Relaxed structures from a DFT study of cyclo[CH(SiH2)CHCHCHCH] adsorbed on Co/Si-terminated CoSi2(110)

They can include metastable forms and reference structures, such as a clean host or a free molecule. Learned potentials proposed many of the starting structures, and made any amorphous part.

A slab (C5Co30H7Si61), relaxed in rev-vdW-DF2 with the first 54 atoms held:
103
Lattice="11.3475 0 0 -3.7825 10.6985 0 0 0 25" pbc="T T F"
Co 0 0 6
Si 6.935 0.446 6
Si 9.456 1.337 6
Co 5.043 1.783 6
Si 0.63 2.229 6
Si 3.152 3.12 6
Co -1.261 3.566 6
Si 5.674 4.012 6
Si 8.195 4.904 6
Co 3.783 5.349 6
Si -0.63 5.795 6
Si 1.891 6.687 6
Co -2.522 7.132 6
Si 4.413 7.578 6
Si 6.935 8.47 6
Co 2.522 8.915 6
Si -1.891 9.361 6
Si 0.63 10.253 6
Si 1.261 0.446 7.891
Co 8.195 0.892 7.891
Si 3.783 1.337 7.891
Si 6.304 2.229 7.891
Co 1.891 2.675 7.891
Si 8.826 3.12 7.891
Si 0 4.012 7.891
Co 6.935 4.458 7.891
Si 2.522 4.904 7.891
Si 5.043 5.795 7.891
Co 0.63 6.241 7.891
Si 7.565 6.687 7.891
Si -1.261 7.578 7.891
Co 5.674 8.024 7.891
Si 1.261 8.47 7.891
Si 3.782 9.361 7.891
Co -0.63 9.807 7.891
Si 6.304 10.253 7.891
Co 0 0 9.783
Si 6.935 0.446 9.783
Si 9.456 1.337 9.783
Co 5.043 1.783 9.783
Si 0.63 2.229 9.783
Si 3.152 3.12 9.783
Co -1.261 3.566 9.783
Si 5.674 4.012 9.783
Si 8.195 4.904 9.783
Co 3.783 5.349 9.783
Si -0.63 5.795 9.783
Si 1.891 6.687 9.783
Co -2.522 7.132 9.783
Si 4.413 7.578 9.783
Si 6.935 8.47 9.783
Co 2.522 8.915 9.783
Si -1.891 9.361 9.783
Si 0.63 10.253 9.783
Co 8.151 0.894 11.599
Co 1.897 2.678 11.585
Co 6.969 4.462 11.604
Co 5.684 8.019 11.624
Si 1.241 0.462 11.709
Si 3.783 1.345 11.72
Si 6.294 2.256 11.671
Si 8.833 3.099 11.685
Si -0.003 3.993 11.684
Si 2.555 4.876 11.681
Si 5.073 5.774 11.667
Co 0.649 6.237 11.695
Si 7.562 6.687 11.661
Si -1.252 7.579 11.696
Si 3.778 9.351 11.681
Si 6.242 10.26 11.653
Si 1.297 8.473 11.763
Co -0.619 9.809 11.789
Co 11.111 0.21 13.499
Si 6.862 0.529 13.549
Co 5.036 1.98 13.531
Co 3.889 5.215 13.544
Si -0.702 5.704 13.497
Co 8.771 7.094 13.493
Si 4.482 7.473 13.518
Si -2.115 9.418 13.521
Si 0.756 2.299 13.55
Si 3.018 3.058 13.597
Co 10.106 3.4 13.559
Si 5.917 4.11 13.629
Si 8.238 4.827 13.584
Si 1.953 6.576 13.557
Si 6.886 8.562 13.567
Co 2.664 8.937 13.629
Si 9.116 1.31 13.691
Si 0.708 10.306 13.655
H 2.899 9.169 15.186
C -1.601 9.835 15.348
Si 1.877 7.872 15.508
C -0.07 10.047 15.452
H 1.609 0.028 15.658
H 3.934 0.296 15.968
C -1.891 8.628 16.186
H -2.902 8.25 16.346
C 0.452 8.85 16.311
H 2.711 7.203 16.555
C -0.773 8.078 16.686
H 0.962 9.227 17.222
H -0.739 7.175 17.298

A slab (C5Co30H7Si61), relaxed in rev-vdW-DF2 with the first 54 atoms held:
103
Lattice="11.3475 0 0 -3.7825 10.6985 0 0 0 25" pbc="T T F"
Co 0 0 6
Si 6.935 0.446 6
Si 9.456 1.337 6
Co 5.043 1.783 6
Si 0.63 2.229 6
Si 3.152 3.12 6
Co -1.261 3.566 6
Si 5.674 4.012 6
Si 8.195 4.904 6
Co 3.783 5.349 6
Si -0.63 5.795 6
Si 1.891 6.687 6
Co -2.522 7.132 6
Si 4.413 7.578 6
Si 6.935 8.47 6
Co 2.522 8.915 6
Si -1.891 9.361 6
Si 0.63 10.253 6
Si 1.261 0.446 7.891
Co 8.195 0.892 7.891
Si 3.783 1.337 7.891
Si 6.304 2.229 7.891
Co 1.891 2.675 7.891
Si 8.826 3.12 7.891
Si 0 4.012 7.891
Co 6.935 4.458 7.891
Si 2.522 4.904 7.891
Si 5.043 5.795 7.891
Co 0.63 6.241 7.891
Si 7.565 6.687 7.891
Si -1.261 7.578 7.891
Co 5.674 8.024 7.891
Si 1.261 8.47 7.891
Si 3.782 9.361 7.891
Co -0.63 9.807 7.891
Si 6.304 10.253 7.891
Co 0 0 9.783
Si 6.935 0.446 9.783
Si 9.456 1.337 9.783
Co 5.043 1.783 9.783
Si 0.63 2.229 9.783
Si 3.152 3.12 9.783
Co -1.261 3.566 9.783
Si 5.674 4.012 9.783
Si 8.195 4.904 9.783
Co 3.783 5.349 9.783
Si -0.63 5.795 9.783
Si 1.891 6.687 9.783
Co -2.522 7.132 9.783
Si 4.413 7.578 9.783
Si 6.935 8.47 9.783
Co 2.522 8.915 9.783
Si -1.891 9.361 9.783
Si 0.63 10.253 9.783
Co 8.214 0.892 11.633
Co 1.9 2.68 11.631
Co 0.629 6.231 11.641
Si -1.24 7.598 11.642
Co 5.66 8.034 11.621
Co -0.613 9.823 11.613
Si 1.264 0.459 11.67
Si 3.805 1.347 11.715
Si 6.308 2.2 11.69
Si 8.86 3.125 11.733
Si -0.021 3.998 11.725
Si 2.523 4.903 11.704
Si 5.033 5.818 11.683
Si 7.569 6.711 11.706
Si 1.274 8.468 11.694
Si 3.761 9.364 11.678
Si 6.33 10.234 11.665
Co 6.943 4.466 11.803
Co 0.03 0.011 13.532
Si 6.981 0.419 13.493
Si 9.46 1.263 13.496
Si 5.572 3.88 13.456
Co 3.767 5.346 13.548
Si -0.637 5.842 13.546
Co -2.459 7.28 13.497
Si 4.394 7.609 13.489
Si 6.905 8.49 13.517
Co 5.049 1.681 13.623
Si 0.68 2.227 13.568
Si 3.098 3.077 13.571
Si 8.232 5.067 13.636
Si 1.859 6.696 13.566
Co 2.51 8.928 13.573
Si -1.83 9.465 13.553
Si 0.571 10.204 13.553
Co -1.244 3.599 13.676
H -1.262 3.713 15.28
Si 8.885 2.525 15.37
C 5.911 3.379 15.362
C 7.612 5.025 15.557
C 5.297 4.727 15.703
H 5.364 2.504 15.759
C 6.297 5.655 15.801
C 7.352 3.537 15.879
H 4.232 4.894 15.901
H 6.151 6.72 15.976
H 8.455 5.481 16.097
H 9.444 1.863 16.59
H 7.301 3.418 16.983

A slab (C5Co30H7Si61), relaxed in rev-vdW-DF2 with the first 54 atoms held:
103
Lattice="11.3475 0 0 -3.7825 10.6985 0 0 0 25" pbc="T T F"
Co 0 0 6
Si 6.935 0.446 6
Si 9.456 1.337 6
Co 5.043 1.783 6
Si 0.63 2.229 6
Si 3.152 3.12 6
Co -1.261 3.566 6
Si 5.674 4.012 6
Si 8.195 4.904 6
Co 3.783 5.349 6
Si -0.63 5.795 6
Si 1.891 6.687 6
Co -2.522 7.132 6
Si 4.413 7.578 6
Si 6.935 8.47 6
Co 2.522 8.915 6
Si -1.891 9.361 6
Si 0.63 10.253 6
Si 1.261 0.446 7.891
Co 8.195 0.892 7.891
Si 3.783 1.337 7.891
Si 6.304 2.229 7.891
Co 1.891 2.675 7.891
Si 8.826 3.12 7.891
Si 0 4.012 7.891
Co 6.935 4.458 7.891
Si 2.522 4.904 7.891
Si 5.043 5.795 7.891
Co 0.63 6.241 7.891
Si 7.565 6.687 7.891
Si -1.261 7.578 7.891
Co 5.674 8.024 7.891
Si 1.261 8.47 7.891
Si 3.782 9.361 7.891
Co -0.63 9.807 7.891
Si 6.304 10.253 7.891
Co 0 0 9.783
Si 6.935 0.446 9.783
Si 9.456 1.337 9.783
Co 5.043 1.783 9.783
Si 0.63 2.229 9.783
Si 3.152 3.12 9.783
Co -1.261 3.566 9.783
Si 5.674 4.012 9.783
Si 8.195 4.904 9.783
Co 3.783 5.349 9.783
Si -0.63 5.795 9.783
Si 1.891 6.687 9.783
Co -2.522 7.132 9.783
Si 4.413 7.578 9.783
Si 6.935 8.47 9.783
Co 2.522 8.915 9.783
Si -1.891 9.361 9.783
Si 0.63 10.253 9.783
Co 6.944 4.47 11.618
Si -1.284 7.618 11.635
Co 5.644 8.012 11.591
Co -0.598 9.811 11.606
Si 1.257 0.369 11.716
Co 8.256 0.919 11.673
Si 3.81 1.331 11.697
Si 6.324 2.238 11.68
Si 8.847 3.184 11.745
Si 2.507 4.89 11.677
Si 5.029 5.783 11.69
Co 0.608 6.223 11.665
Si 7.551 6.7 11.655
Si 1.283 8.475 11.692
Si 3.782 9.373 11.687
Si 6.338 10.22 11.706
Co 1.826 2.629 11.783
Si -0.04 3.987 11.774
Si 3.275 3.14 13.436
Si -0.769 5.911 13.413
Si 6.978 0.449 13.525
Si 9.439 1.352 13.533
Co 3.778 5.345 13.548
Si 1.919 6.716 13.496
Co 8.758 7.254 13.528
Co 5.101 1.789 13.564
Si 0.585 2.025 13.613
Si 5.746 4.047 13.575
Si 8.094 4.991 13.573
Si 4.426 7.59 13.567
Si 6.718 8.281 13.597
Co 2.534 8.938 13.556
Si -1.658 9.358 13.593
Si 0.623 10.254 13.566
Co 7.655 10.396 13.655
Co -1.292 3.658 13.827
H 1.036 4.728 15.226
H -3.425 10.313 15.248
C 0.264 3.967 15.359
Si 10.172 0.234 15.461
C 0.612 2.509 15.512
C -1.061 4.23 15.799
C 9.649 2.975 15.931
H 1.556 2.289 16.032
H -1.485 5.209 16.022
C -0.651 1.912 16.198
H 8.608 2.858 16.236
H 5.621 10.048 16.383
H -0.478 1.839 17.291

A slab (C5Co30H7Si61), relaxed in rev-vdW-DF2 with the first 54 atoms held:
103
Lattice="11.3475 0 0 -3.7825 10.6985 0 0 0 25" pbc="T T F"
Co 0 0 6
Si 6.935 0.446 6
Si 9.456 1.337 6
Co 5.043 1.783 6
Si 0.63 2.229 6
Si 3.152 3.12 6
Co -1.261 3.566 6
Si 5.674 4.012 6
Si 8.195 4.904 6
Co 3.783 5.349 6
Si -0.63 5.795 6
Si 1.891 6.687 6
Co -2.522 7.132 6
Si 4.413 7.578 6
Si 6.935 8.47 6
Co 2.522 8.915 6
Si -1.891 9.361 6
Si 0.63 10.253 6
Si 1.261 0.446 7.891
Co 8.195 0.892 7.891
Si 3.783 1.337 7.891
Si 6.304 2.229 7.891
Co 1.891 2.675 7.891
Si 8.826 3.12 7.891
Si 0 4.012 7.891
Co 6.935 4.458 7.891
Si 2.522 4.904 7.891
Si 5.043 5.795 7.891
Co 0.63 6.241 7.891
Si 7.565 6.687 7.891
Si -1.261 7.578 7.891
Co 5.674 8.024 7.891
Si 1.261 8.47 7.891
Si 3.782 9.361 7.891
Co -0.63 9.807 7.891
Si 6.304 10.253 7.891
Co 0 0 9.783
Si 6.935 0.446 9.783
Si 9.456 1.337 9.783
Co 5.043 1.783 9.783
Si 0.63 2.229 9.783
Si 3.152 3.12 9.783
Co -1.261 3.566 9.783
Si 5.674 4.012 9.783
Si 8.195 4.904 9.783
Co 3.783 5.349 9.783
Si -0.63 5.795 9.783
Si 1.891 6.687 9.783
Co -2.522 7.132 9.783
Si 4.413 7.578 9.783
Si 6.935 8.47 9.783
Co 2.522 8.915 9.783
Si -1.891 9.361 9.783
Si 0.63 10.253 9.783
Co 1.889 2.7 11.61
Si 5.023 5.838 11.639
Co 0.599 6.234 11.588
Co 5.713 8.029 11.604
Si 1.284 0.463 11.677
Si 3.783 1.397 11.708
Si 6.281 2.217 11.738
Si 8.811 3.108 11.676
Si -0.022 4.006 11.694
Co 6.915 4.449 11.675
Si 2.504 4.922 11.66
Si 7.59 6.695 11.696
Si -1.262 7.587 11.686
Si 1.294 8.437 11.721
Si 3.784 9.28 11.72
Co -0.572 9.827 11.685
Si 6.337 10.244 11.699
Co 8.135 0.841 11.775
Si 9.579 1.363 13.425
Si 5.515 4.136 13.427
Si 8.229 4.927 13.498
Co 3.708 5.505 13.53
Si -1.87 9.361 13.51
Si 0.632 10.286 13.542
Co 0.06 0.018 13.562
Si 6.869 0.244 13.598
Si 0.714 2.268 13.566
Si 3.08 3.209 13.555
Co 10.082 3.558 13.555
Si -0.625 5.8 13.565
Si 1.651 6.494 13.61
Co -2.506 7.151 13.557
Si 4.683 7.582 13.612
Si 6.938 8.478 13.575
Co 5.051 1.902 13.687
Co 2.63 8.565 13.657
H 7.133 2.965 15.193
H 2.909 8.497 15.229
C 6.42 2.136 15.263
C 6.981 0.742 15.478
Si 1.383 9.188 15.455
H 7.997 0.7 15.901
C 5.199 2.25 16.04
H 4.634 3.171 16.179
C 5.927 0.024 16.363
H 0.597 8.321 16.385
C 4.913 1.059 16.659
H 4.034 0.879 17.28
H 2.596 10.306 17.283

A slab (C5Co30H7Si61), relaxed in rev-vdW-DF2 with the first 54 atoms held:
103
Lattice="11.3475 0 0 -3.7825 10.6985 0 0 0 25" pbc="T T F"
Co 0 0 6
Si 6.935 0.446 6
Si 9.456 1.337 6
Co 5.043 1.783 6
Si 0.63 2.229 6
Si 3.152 3.12 6
Co -1.261 3.566 6
Si 5.674 4.012 6
Si 8.195 4.904 6
Co 3.783 5.349 6
Si -0.63 5.795 6
Si 1.891 6.687 6
Co -2.522 7.132 6
Si 4.413 7.578 6
Si 6.935 8.47 6
Co 2.522 8.915 6
Si -1.891 9.361 6
Si 0.63 10.253 6
Si 1.261 0.446 7.891
Co 8.195 0.892 7.891
Si 3.783 1.337 7.891
Si 6.304 2.229 7.891
Co 1.891 2.675 7.891
Si 8.826 3.12 7.891
Si 0 4.012 7.891
Co 6.935 4.458 7.891
Si 2.522 4.904 7.891
Si 5.043 5.795 7.891
Co 0.63 6.241 7.891
Si 7.565 6.687 7.891
Si -1.261 7.578 7.891
Co 5.674 8.024 7.891
Si 1.261 8.47 7.891
Si 3.782 9.361 7.891
Co -0.63 9.807 7.891
Si 6.304 10.253 7.891
Co 0 0 9.783
Si 6.935 0.446 9.783
Si 9.456 1.337 9.783
Co 5.043 1.783 9.783
Si 0.63 2.229 9.783
Si 3.152 3.12 9.783
Co -1.261 3.566 9.783
Si 5.674 4.012 9.783
Si 8.195 4.904 9.783
Co 3.783 5.349 9.783
Si -0.63 5.795 9.783
Si 1.891 6.687 9.783
Co -2.522 7.132 9.783
Si 4.413 7.578 9.783
Si 6.935 8.47 9.783
Co 2.522 8.915 9.783
Si -1.891 9.361 9.783
Si 0.63 10.253 9.783
Co 8.188 0.915 11.616
Co 6.907 4.444 11.616
Co 0.64 6.233 11.624
Co 5.691 8.017 11.614
Si 1.243 0.461 11.686
Si 3.815 1.345 11.72
Co 1.9 2.686 11.66
Si 8.824 3.142 11.707
Si -0.023 4.014 11.704
Si 2.561 4.918 11.735
Si 5.01 5.799 11.723
Si 7.574 6.666 11.706
Si -1.262 7.559 11.695
Si 1.284 8.455 11.663
Si 3.799 9.364 11.664
Co -0.625 9.814 11.703
Si 6.3 10.258 11.689
Si 6.255 2.212 11.762
Si 7.014 0.437 13.54
Si 0.598 2.247 13.532
Si 3.107 3.064 13.518
Si 5.691 4.039 13.526
Si 1.847 6.728 13.538
Co 2.562 8.908 13.519
Si -1.981 9.316 13.491
Si 0.745 10.27 13.465
Co 11.327 0.014 13.552
Si 9.41 1.354 13.562
Co 10.055 3.604 13.585
Si 8.086 4.86 13.592
Si -0.566 5.827 13.559
Co 8.829 7.082 13.569
Si 4.49 7.628 13.557
Si 6.896 8.448 13.576
Co 3.792 5.414 13.704
Co 5.035 1.797 13.778
H 3.926 5.602 15.308
Si 2.948 4.26 15.501
H 5.689 0.258 15.907
C 4.907 1.017 15.879
C 5.175 2.412 15.91
H 6.185 2.805 16.025
H 1.733 4.678 16.259
C 3.594 0.788 16.48
H -0.674 10.513 16.542
C 4.012 3.092 16.598
C 3.091 1.958 16.939
H 2.117 2.092 17.41
H 4.351 3.677 17.472
